Relaxed structures from a DFT study of these cases:
- Si on Ga's site with added H near the interface of amorphous HfO2 on amorphous InGaZnO4
- Si on Ga's site near the interface of amorphous HfO2 on amorphous InGaZnO4

They can include metastable forms and reference structures, such as a clean host or a free molecule. Learned potentials proposed many of the starting structures, and made any amorphous part.

A periodic cell (Ga19Hf40In20O160SiZn20, charge +1), relaxed in r2SCAN:
260
Lattice="11 0 0 0 11 0 0 0 26.3517" pbc="T T T"
O 7.867 1.047 0.074
O 6.038 8.412 0.111
In 1.712 9.323 0.23
O 4.384 5.705 0.445
O 5.176 0.095 0.476
Ga 0.874 4.342 0.712
O 3.423 8.271 0.67
In 9.538 2.163 0.877
O 10.391 5.613 0.901
Zn 5.215 2.026 0.982
O 0.199 7.972 1.127
O 7.632 9.772 1.544
O 7.192 5.456 1.647
Zn 6.979 7.524 1.587
In 4.825 9.567 1.815
In 1.878 1.047 1.892
In 9.693 9.541 1.862
O 0.73 10.303 1.861
O 0.743 2.844 1.984
O 1.84 5.362 2.001
Zn 7.251 0.602 2.052
O 3.649 2.16 2.203
Ga 8.995 5.524 2.235
In 3.619 6.612 2.184
O 8.774 7.455 2.34
O 6.575 2.429 2.386
Ga 0.641 6.77 2.475
O 9.217 3.683 2.629
O 9.217 0.909 2.676
Zn 6.137 4.245 2.738
O 5.345 7.743 2.781
O 3.192 10.452 2.84
Zn 2.939 3.787 2.886
O 1.975 7.827 3.144
O 5.845 10.853 3.399
O 4.52 4.879 3.47
Ga 1.604 9.621 3.574
Zn 4.232 0.946 3.705
O 10.463 5.935 3.663
Zn 8.118 2.48 3.802
In 0.09 3.842 3.785
O 10.307 9.295 3.94
O 1.206 0.627 4.102
O 7.668 5.947 4.54
In 9.11 7.592 4.536
In 10.173 0.384 4.585
O 1.987 3.964 4.592
In 5.775 7.109 4.716
Ga 6.835 10.338 4.828
O 3.65 6.765 4.962
O 7.253 8.603 5.017
O 6.857 3.178 5.145
O 10.175 2.651 5.206
O 8.174 0.6 5.262
O 3.739 1.716 5.41
O 2.039 9.429 5.444
In 3.646 4.749 5.554
Ga 7.28 4.778 5.906
Zn 5.443 2.145 6.043
In 1.985 0.648 6.08
Ga 2.949 7.973 6.093
O 5.959 0.07 6.315
O 5.634 5.554 6.32
O 9.874 7.531 6.516
O 10.943 10.745 6.513
O 4.705 8.444 6.699
Zn 0.359 8.802 6.782
Ga 10.59 3.083 6.943
Ga 7.73 0.972 7.067
Ga 4.792 10.137 7.349
O 8.319 4.892 7.441
O 1.805 7.439 7.422
O 0.04 4.781 7.484
O 0.96 1.949 7.599
O 3.256 4.446 7.587
Ga 9.732 6.116 7.64
O 6.432 2.19 7.746
Zn 5.538 6.947 7.681
O 3.095 10.736 7.712
O 9.154 2.174 7.777
Zn 1.732 5.603 8.07
O 8.416 10.621 8.133
In 10.384 0.412 8.439
O 7.155 7.24 8.695
O 0.512 9.524 8.877
In 7.767 3.436 8.955
O 5.696 10.34 8.971
Zn 1.949 2.322 9.164
O 4.469 6.468 9.209
In 7.698 9.09 9.236
Ga 2.283 10.001 9.239
Ga 4.163 4.506 9.257
Zn 5.463 1.467 9.379
O 10.171 6.734 9.388
O 3.888 2.624 9.59
O 6.03 4.462 9.921
O 3.699 8.995 9.938
O 2.411 5.332 10.089
O 2.068 0.482 10.245
Ga 10.875 8.351 10.2
O 10.055 0.951 10.399
O 7.052 1.934 10.373
In 6.28 6.525 10.54
Ga 3.159 7.089 10.461
Si 5.015 9.852 10.458
O 8.88 3.981 10.697
O 9.228 9.081 10.706
Ga 9.543 5.71 10.825
O 1.286 2.768 10.945
O 1.528 7.939 10.94
O 6.2 8.854 10.956
O 4.848 0.298 11.134
In 8.317 0.649 11.393
Zn 0.597 0.611 11.542
In 3.341 1.764 11.541
O 8.093 6.518 11.588
Ga 1.68 4.412 11.653
Zn 6.905 3.386 11.759
O 4.507 6.704 11.825
O 10.982 5.282 11.864
O 3.47 3.865 12.143
In 9.962 3.241 12.537
O 0.465 9.874 12.497
In 8.529 8.496 12.709
Ga 1.738 8.559 12.832
O 3.571 9.192 12.769
O 8.055 2.17 12.9
Ga 4.428 5.19 12.878
O 7.839 10.498 12.997
O 6.174 4.546 13.1
O 10.905 1.514 13.204
Zn 5.194 8.245 13.28
O 2.824 1.071 13.391
O 2.016 6.764 13.425
O 10.225 7.522 13.376
O 1.117 3.968 13.545
Zn 7.683 5.863 13.708
O 6.933 7.649 13.676
O 9.357 4.672 13.957
Zn 10.642 10.607 14.034
Hf 0.149 5.916 14.067
Zn 3.34 10.359 14.283
Hf 1.54 2.211 14.45
Hf 7.532 0.946 14.624
O 4.244 5.537 14.688
O 1.802 8.859 14.873
O 5.76 2.285 15.041
Hf 2.971 7.155 15.31
O 4.673 8.28 15.256
O 9.164 10.905 15.265
Hf 5.65 4.252 15.39
O 0.831 0.335 15.552
O 7.32 5.235 15.641
O 8.553 2.362 15.705
O 6.23 10.86 15.747
O 2.986 2.707 15.825
O 1.618 5.693 15.8
O 0.228 2.799 15.918
O 10.173 6.064 15.904
O 3.555 10.745 16.126
Hf 9.178 4.318 16.164
Hf 4.622 1.337 16.528
Hf 10.111 1.194 16.558
Hf 5.799 9.077 16.73
Hf 1.263 9.691 16.781
O 7.49 8.096 16.899
O 2.389 7.836 17.19
O 10.78 8.248 17.173
O 5.383 4.25 17.319
Hf 0.584 6.395 17.438
Hf 1.795 3.36 17.468
O 10.871 4.334 17.618
O 10.488 10.605 17.806
O 8.29 4.639 17.926
O 5.061 7.398 17.851
O 5.896 1.474 18.061
Hf 6.716 6.124 18.131
Hf 9.008 8.756 18.143
O 9.362 1.991 18.275
O 3.498 2.284 18.256
O 2.28 10.251 18.355
O 2.099 5.145 18.544
O 1.054 1.955 18.605
O 5.14 9.893 18.552
O 7.979 10.426 18.577
Hf 3.549 8.497 19.015
Hf 5.23 3.22 19.169
O 8.087 7.191 19.182
Hf 9.814 3.803 19.285
O 10.576 6.107 19.314
Hf 9.652 0.445 19.625
Hf 2.574 0.842 19.667
O 5.817 5.3 19.677
O 1.662 7.774 19.712
Hf 6.312 0.233 19.761
O 9.967 8.888 19.982
O 6.853 2.522 20.18
O 4.569 1.276 20.373
Hf 1.377 5.766 20.373
O 8.616 4.797 20.519
O 0.494 0.17 20.595
O 2.999 9.931 20.621
O 9.677 2.223 20.747
O 0.429 4.019 20.699
O 4.27 7.591 20.656
O 4.156 3.829 20.789
O 8.113 0.172 20.936
Hf 9.253 6.707 20.895
Hf 0.78 9.124 21.042
O 2.268 1.985 21.372
O 5.985 9.918 21.459
Hf 4.667 5.717 21.584
Hf 7.553 3.55 21.743
O 0.152 7.005 21.756
Hf 0.376 2.23 21.853
O 7.897 7.824 21.86
O 2.546 5.924 21.985
Hf 4.124 2.332 22.317
O 6.505 5.206 22.273
Hf 4.173 9.225 22.252
Hf 7.896 9.775 22.398
O 2.071 8.682 22.603
O 10.069 9.544 22.574
O 4.029 0.225 22.84
O 6.162 2.426 22.883
O 8.945 5.619 22.856
O 5.079 7.386 23.094
O 4.147 4.283 23.211
O 8.721 2.875 23.259
O 0.603 0.809 23.447
Hf 1.529 6.953 23.444
O 0.41 3.392 23.506
Hf 7.244 6.718 23.549
O 8.508 0.109 24.025
O 7.254 8.753 24.123
O 3.255 2.116 24.296
Hf 9.698 4.407 24.33
Hf 10.397 10.414 24.37
O 3.948 9.264 24.512
O 6.115 0.297 24.572
Hf 7.307 1.982 24.571
O 0.093 6.013 24.598
O 2.948 6.334 24.709
Hf 4.118 0.238 24.865
O 5.882 5.836 24.876
O 0.604 8.625 24.886
Hf 1.199 2.066 24.989
Hf 4.004 4.344 25.176
O 8.482 6.343 25.264
Hf 4.574 7.418 25.303
O 8.25 3.587 25.612
O 5.571 3.062 25.728
Hf 7.27 10.016 25.788
O 10.79 0.811 25.921
O 10.749 3.351 25.918
Hf 10.153 7.267 25.859
O 9.297 9.246 25.912
O 2.265 3.681 26.019
O 2.374 0.381 26.118
Zn 6.892 4.848 26.194

A periodic cell (Ga19Hf40In20O160SiZn20, charge +1), relaxed in r2SCAN:
260
Lattice="11 0 0 0 11 0 0 0 26.3517" pbc="T T T"
O 7.876 1.017 0.036
O 6.062 8.37 0.101
In 1.728 9.299 0.285
O 4.419 5.692 0.414
O 5.198 0.055 0.486
O 3.461 8.259 0.684
Ga 0.837 4.342 0.754
In 9.443 2.163 0.925
O 10.326 5.578 0.883
Zn 5.257 2.007 0.997
O 0.204 7.947 1.158
O 7.61 9.776 1.547
Zn 6.997 7.461 1.566
O 7.185 5.399 1.706
In 1.889 1.039 1.947
In 4.894 9.547 1.862
In 9.692 9.548 1.904
O 0.758 10.279 1.895
O 1.849 5.409 1.964
O 0.846 2.884 2.055
Zn 7.251 0.544 2.171
O 3.692 2.143 2.217
In 3.671 6.593 2.181
O 6.698 2.392 2.256
Ga 8.993 5.505 2.288
O 8.777 7.453 2.339
Ga 0.689 6.795 2.526
O 9.252 0.848 2.702
O 9.264 3.654 2.677
O 5.405 7.723 2.777
O 3.244 10.443 2.826
Zn 2.938 3.772 2.879
Zn 6.211 4.149 2.935
O 2.037 7.828 3.18
O 4.505 4.918 3.432
Ga 1.692 9.621 3.621
O 5.889 10.828 3.57
Zn 4.268 0.924 3.716
O 10.492 5.943 3.668
In 0.13 3.858 3.843
Zn 8.199 2.396 3.868
O 10.318 9.284 3.971
O 1.24 0.581 4.125
O 2.041 4.042 4.596
O 7.769 5.954 4.579
In 9.15 7.607 4.579
In 10.189 0.356 4.662
In 5.921 7.116 4.71
O 6.737 3.336 4.793
O 3.833 6.924 5.047
O 7.304 8.649 5.126
Ga 6.868 10.402 5.062
O 10.268 2.598 5.225
O 8.184 0.704 5.366
O 3.796 1.672 5.412
In 3.707 4.875 5.509
O 2.189 9.455 5.478
Ga 7.318 4.683 5.911
Zn 5.448 2.233 6.025
In 2.058 0.632 6.11
Ga 3.153 8.087 6.244
O 5.729 5.566 6.311
O 0.034 10.686 6.516
O 6.052 0.136 6.625
O 9.95 7.549 6.552
Zn 0.495 8.766 6.769
Ga 10.694 3.023 6.974
O 4.832 8.533 7.025
Ga 7.724 1.052 7.339
O 8.521 4.771 7.306
O 6.662 2.665 7.378
O 0.183 4.75 7.361
O 1.907 7.441 7.425
O 3.359 4.497 7.515
Ga 9.847 6.043 7.556
O 1.073 1.895 7.653
Zn 5.68 6.894 7.731
Ga 4.864 10.245 7.673
O 9.315 2.1 7.817
O 3.113 10.763 7.779
Zn 1.81 5.59 8.01
O 8.492 10.435 8.022
In 10.434 0.327 8.416
O 7.403 6.896 8.649
In 7.878 3.489 8.945
O 0.696 9.512 8.892
In 8.003 8.774 9.04
Ga 4.228 4.471 9.187
Zn 2.06 2.142 9.256
O 4.65 6.319 9.287
O 10.396 6.63 9.305
Ga 2.424 10.02 9.336
O 7.372 1.485 9.531
O 5.321 10.656 9.454
O 3.905 2.693 9.576
Zn 5.488 1.626 9.802
O 3.742 8.791 9.891
O 2.424 5.376 10.019
O 6.18 4.284 10.094
Ga 0.08 8.242 10.088
O 10.203 0.813 10.383
O 2.344 0.405 10.489
O 9.241 3.916 10.473
Ga 3.223 7.046 10.503
O 6.426 8.604 10.525
In 6.402 6.371 10.607
O 9.424 8.884 10.581
Si 5.074 9.519 10.625
Ga 9.718 5.66 10.743
O 1.452 2.701 11.043
O 1.569 7.908 11.12
In 8.313 0.708 11.166
Ga 1.728 4.427 11.546
Zn 0.695 0.514 11.58
O 8.279 6.423 11.592
O 5.417 1.669 11.778
In 3.406 1.915 11.857
O 0.094 5.244 11.907
O 4.585 6.888 11.867
Zn 6.338 3.331 11.987
O 4.76 9.858 12.148
O 3.42 4.125 12.291
In 9.881 3.239 12.445
O 7.951 2.255 12.645
In 8.823 8.475 12.579
O 0.261 9.848 12.58
O 7.997 10.496 12.776
Ga 1.194 8.306 13.048
O 10.765 1.488 13.097
Ga 4.069 5.618 13.103
O 6.052 4.803 13.196
Zn 5.634 8.524 13.244
O 10.534 7.445 13.387
O 2.632 0.901 13.519
O 2.245 6.673 13.471
Zn 7.736 5.861 13.642
O 1.055 3.841 13.691
O 7.271 7.73 13.697
O 9.321 4.653 13.929
Zn 10.234 10.729 13.904
Hf 0.34 5.704 14.145
Hf 7.26 1.01 14.36
Zn 3.321 10.294 14.408
Hf 1.27 2.034 14.55
O 5.517 2.28 14.731
O 4.555 8.674 14.841
O 1.842 8.883 14.842
O 4.297 5.691 14.944
O 8.793 10.884 15.184
Hf 5.654 4.228 15.258
O 0.498 0.276 15.553
O 8.109 2.364 15.631
Hf 3.117 7.302 15.615
O 6.073 10.959 15.614
O 10.651 2.667 15.704
O 7.26 5.245 15.834
O 1.658 5.818 15.821
O 10.17 5.967 15.841
O 2.617 2.554 15.955
Hf 9.226 4.166 16.05
O 3.554 10.744 16.309
Hf 9.69 1.099 16.506
Hf 4.573 1.466 16.481
Hf 5.579 9.268 16.704
Hf 1.032 9.733 16.837
O 4.947 3.622 16.986
O 7.229 8.146 17.043
O 10.53 8.242 17.112
O 4.429 7.658 17.236
O 2.023 7.916 17.287
Hf 0.464 6.405 17.403
O 0.032 4.264 17.49
Hf 1.943 3.436 17.679
O 10.346 10.63 17.795
O 8.566 4.651 17.886
Hf 7.16 6.074 17.868
O 5.806 1.355 18.052
Hf 8.897 8.855 18.181
O 9.302 2.012 18.274
O 3.419 2.181 18.396
O 2.046 10.319 18.413
O 2.156 5.263 18.596
O 5.102 9.779 18.642
O 7.891 10.548 18.56
O 0.97 2.217 18.893
O 5.923 5.126 18.96
Hf 3.367 8.524 18.997
Hf 5.254 3.178 19.085
O 8.243 7.171 19.165
Hf 10.025 3.738 19.254
O 10.611 6.042 19.304
Hf 9.608 0.46 19.686
Hf 6.252 0.215 19.811
Hf 2.515 0.856 19.759
O 1.52 7.878 19.805
O 9.89 9.17 19.96
O 6.838 2.482 20.161
O 8.655 4.682 20.421
Hf 1.407 5.873 20.403
O 4.12 7.313 20.405
O 4.549 1.261 20.451
O 3.03 9.934 20.628
O 0.488 0.239 20.672
O 4.284 3.904 20.744
O 9.687 2.239 20.779
O 0.443 4.119 20.82
Hf 9.252 6.536 20.927
O 8.061 0.18 20.98
Hf 0.658 9.195 21.132
O 2.282 2.049 21.447
O 5.958 9.848 21.48
Hf 7.583 3.525 21.712
Hf 4.54 5.743 21.707
O 0.074 7.033 21.782
O 7.967 7.775 21.845
Hf 0.377 2.282 21.907
O 6.484 5.25 22.076
O 2.461 5.928 22.095
Hf 4.143 2.358 22.324
Hf 4.123 9.307 22.31
Hf 7.902 9.726 22.403
O 2.035 8.716 22.624
O 10.077 9.533 22.605
O 8.88 5.487 22.82
O 4.01 0.246 22.88
O 6.164 2.464 22.881
O 5.002 7.4 23.038
O 4.1 4.292 23.223
O 8.716 2.843 23.286
O 0.583 0.815 23.485
Hf 7.229 6.683 23.515
Hf 1.47 7.001 23.519
O 0.388 3.392 23.586
O 8.49 0.053 24.023
O 7.207 8.715 24.093
O 3.258 2.13 24.331
Hf 9.66 4.386 24.393
Hf 10.378 10.416 24.431
O 3.945 9.283 24.532
O 6.098 0.304 24.57
Hf 7.295 1.983 24.581
O 0.039 6.014 24.612
O 2.913 6.368 24.744
O 5.866 5.818 24.813
Hf 4.11 0.263 24.923
O 0.59 8.617 24.935
Hf 1.176 2.045 25.044
Hf 3.957 4.326 25.201
O 8.466 6.332 25.205
Hf 4.575 7.42 25.307
O 8.19 3.597 25.636
O 5.535 3.058 25.727
Hf 7.253 10.014 25.791
Hf 10.114 7.249 25.909
O 9.268 9.222 25.931
O 10.775 0.774 25.962
O 10.705 3.301 25.987
O 2.218 3.697 26.028
O 2.37 0.384 26.153
Zn 6.783 4.826 26.256

A periodic cell (Ga19Hf40In20O160SiZn20, charge +1), relaxed in HSE06:
260
Lattice="11 0 0 0 11 0 0 0 26.3517" pbc="T T T"
O 7.895 1.062 0.058
O 6.056 8.424 0.116
In 1.717 9.328 0.244
O 4.367 5.734 0.432
O 5.175 0.106 0.476
Ga 0.88 4.336 0.724
O 3.43 8.288 0.661
In 9.557 2.148 0.891
O 10.405 5.618 0.881
Zn 5.219 2.04 1.011
O 0.192 7.982 1.125
O 7.676 9.79 1.514
Zn 6.969 7.497 1.599
O 7.192 5.432 1.676
In 4.833 9.573 1.803
In 1.886 1.044 1.91
In 9.706 9.533 1.869
O 0.739 10.304 1.859
Zn 7.272 0.612 2.037
O 0.776 2.85 2
O 1.847 5.372 1.993
O 3.644 2.155 2.22
Ga 9.009 5.518 2.207
In 3.63 6.613 2.191
O 8.775 7.448 2.326
O 6.606 2.437 2.378
Ga 0.646 6.771 2.463
O 9.244 3.683 2.625
O 9.246 0.908 2.666
O 5.339 7.756 2.785
O 3.2 10.444 2.825
Zn 2.947 3.784 2.916
Zn 6.182 4.238 2.882
O 1.979 7.833 3.114
O 5.856 10.855 3.358
O 4.503 4.898 3.479
O 10.462 5.934 3.638
Ga 1.627 9.62 3.566
Zn 4.23 0.924 3.713
Zn 8.148 2.472 3.82
In 0.102 3.857 3.792
O 10.285 9.297 3.933
O 1.215 0.606 4.103
In 9.096 7.597 4.521
In 10.19 0.378 4.583
O 1.988 4.007 4.609
O 7.632 6 4.566
In 5.764 7.185 4.749
Ga 6.856 10.379 4.793
O 3.651 6.819 4.961
O 7.266 8.647 4.98
O 6.797 3.27 5.063
O 8.185 0.657 5.231
O 10.202 2.655 5.198
O 3.728 1.683 5.416
O 2.038 9.428 5.431
In 3.624 4.83 5.565
Ga 7.237 4.823 5.917
Zn 5.445 2.155 6.022
In 1.998 0.616 6.09
Ga 2.969 8.013 6.12
O 5.959 0.108 6.242
O 5.608 5.612 6.339
O 9.899 7.498 6.478
O 10.954 10.747 6.505
O 4.729 8.466 6.688
Zn 0.362 8.8 6.756
Ga 10.609 3.058 6.943
Ga 7.727 0.96 7.065
O 8.29 4.91 7.44
O 1.81 7.45 7.417
Ga 4.859 10.159 7.366
O 0.045 4.764 7.465
O 0.973 1.926 7.603
O 3.27 4.512 7.607
Ga 9.737 6.091 7.601
O 6.456 2.218 7.704
Zn 5.504 6.976 7.74
O 3.117 10.681 7.711
O 9.166 2.18 7.778
Zn 1.722 5.624 8.088
O 8.454 10.595 8.068
In 10.376 0.396 8.432
O 7.107 7.327 8.752
In 7.739 3.433 8.929
O 0.582 9.545 8.871
O 5.763 10.428 8.893
Zn 1.993 2.311 9.147
Ga 4.167 4.544 9.286
O 4.432 6.516 9.29
In 7.483 9.245 9.259
Ga 2.366 10.025 9.277
Zn 5.456 1.336 9.37
O 10.196 6.672 9.359
O 3.918 2.651 9.578
O 6.034 4.52 9.962
O 2.394 5.38 10.15
Ga 10.839 8.339 10.066
O 3.652 9.034 10.223
O 2.07 0.492 10.274
O 7.034 1.958 10.347
O 10.015 0.936 10.391
In 6.274 6.603 10.56
Ga 3.123 7.124 10.588
O 9.191 9.029 10.605
O 8.853 3.98 10.674
Ga 9.547 5.693 10.806
O 1.323 2.767 10.936
O 1.385 7.918 11.044
O 6.212 8.928 11.057
O 4.852 0.388 11.154
Si 4.8 9.77 11.226
In 8.266 0.687 11.379
Zn 0.568 0.611 11.529
In 3.338 1.816 11.528
O 8.117 6.508 11.611
Zn 6.832 3.422 11.708
Ga 1.684 4.399 11.655
O 10.943 5.178 11.89
O 4.531 6.743 11.911
O 3.489 3.88 12.153
In 9.864 3.235 12.488
O 0.204 9.915 12.525
In 8.666 8.501 12.609
O 4.301 9.452 12.755
O 7.961 2.177 12.906
Ga 4.448 5.197 12.893
Ga 1.045 8.319 12.948
O 7.977 10.509 13.004
O 6.188 4.559 13.14
O 10.833 1.573 13.182
O 2.707 1.014 13.319
O 2 6.693 13.423
O 10.397 7.472 13.353
Zn 5.557 8.24 13.53
O 1.181 3.929 13.577
Zn 7.752 5.819 13.728
O 7.276 7.672 13.84
O 9.385 4.615 13.991
Zn 10.392 10.756 13.999
Hf 0.218 5.716 14.134
Zn 3.27 10.324 14.179
Hf 1.489 2.14 14.463
Hf 7.457 0.968 14.642
O 4.253 5.521 14.713
O 1.872 8.877 14.68
O 5.692 2.267 15.085
Hf 2.98 7.139 15.252
O 4.701 8.234 15.291
Hf 5.661 4.241 15.419
O 9.028 10.91 15.36
O 0.726 0.323 15.501
O 8.482 2.367 15.722
O 7.338 5.203 15.66
O 6.123 10.833 15.724
O 2.926 2.64 15.836
O 1.637 5.676 15.806
O 0.166 2.793 15.924
O 10.197 6.021 15.907
O 3.392 10.734 16.07
Hf 9.169 4.289 16.203
Hf 4.555 1.271 16.539
Hf 10.049 1.183 16.58
Hf 1.314 9.735 16.737
Hf 5.833 9.045 16.783
O 7.506 8.056 16.942
O 2.395 7.87 17.104
O 10.808 8.261 17.128
O 5.393 4.287 17.345
Hf 0.593 6.408 17.443
Hf 1.778 3.353 17.477
O 10.877 4.333 17.641
O 10.512 10.611 17.793
O 5.082 7.412 17.893
O 5.87 1.475 18.047
O 8.299 4.632 17.959
Hf 9.045 8.756 18.142
Hf 6.745 6.12 18.177
O 9.351 1.973 18.296
O 3.486 2.282 18.255
O 2.264 10.261 18.354
O 2.097 5.156 18.535
O 5.117 9.924 18.52
O 1.047 1.975 18.636
O 7.978 10.408 18.552
Hf 3.552 8.504 19.026
Hf 5.228 3.213 19.167
O 8.13 7.196 19.212
Hf 9.837 3.763 19.305
O 10.589 6.139 19.314
Hf 9.69 0.398 19.644
Hf 2.572 0.845 19.687
O 5.839 5.298 19.708
O 1.674 7.775 19.677
Hf 6.328 0.254 19.756
O 9.999 9.013 19.952
O 6.847 2.506 20.182
O 4.568 1.276 20.368
Hf 1.381 5.774 20.368
O 8.638 4.761 20.53
O 0.547 0.177 20.608
O 3.013 9.926 20.61
O 9.725 2.184 20.748
O 0.426 4.036 20.709
O 4.269 7.597 20.658
O 4.18 3.829 20.798
O 8.121 0.166 20.917
Hf 9.26 6.66 20.922
Hf 0.805 9.13 21.037
O 2.284 2.006 21.377
O 6.002 9.922 21.44
Hf 4.67 5.721 21.604
O 0.166 7.029 21.734
Hf 7.528 3.555 21.754
Hf 0.395 2.234 21.873
O 7.937 7.823 21.869
O 2.546 5.93 21.977
Hf 4.132 2.333 22.328
O 6.512 5.217 22.288
Hf 4.196 9.229 22.257
Hf 7.913 9.775 22.39
O 2.09 8.686 22.593
O 10.089 9.56 22.564
O 4.048 0.228 22.842
O 8.951 5.619 22.85
O 6.164 2.432 22.89
O 5.095 7.389 23.088
O 4.15 4.288 23.215
O 8.714 2.893 23.251
Hf 1.543 6.964 23.445
O 0.615 0.82 23.45
O 0.404 3.391 23.523
Hf 7.253 6.728 23.563
O 8.517 0.111 24.01
O 7.255 8.765 24.109
O 3.26 2.111 24.298
Hf 9.697 4.417 24.342
Hf 10.407 10.419 24.369
O 3.974 9.271 24.498
O 6.126 0.313 24.584
Hf 7.32 1.991 24.577
O 0.101 6.024 24.579
O 2.963 6.348 24.691
Hf 4.128 0.24 24.874
O 5.897 5.857 24.894
O 0.629 8.634 24.889
Hf 1.205 2.066 25
Hf 3.997 4.366 25.179
O 8.509 6.352 25.244
Hf 4.584 7.432 25.318
O 8.238 3.607 25.591
O 5.557 3.09 25.75
Hf 10.169 7.278 25.848
Hf 7.291 10.023 25.78
O 10.799 0.808 25.914
O 10.743 3.342 25.936
O 9.312 9.243 25.876
O 2.258 3.694 26.005
O 2.378 0.379 26.12
Zn 6.847 4.81 26.234
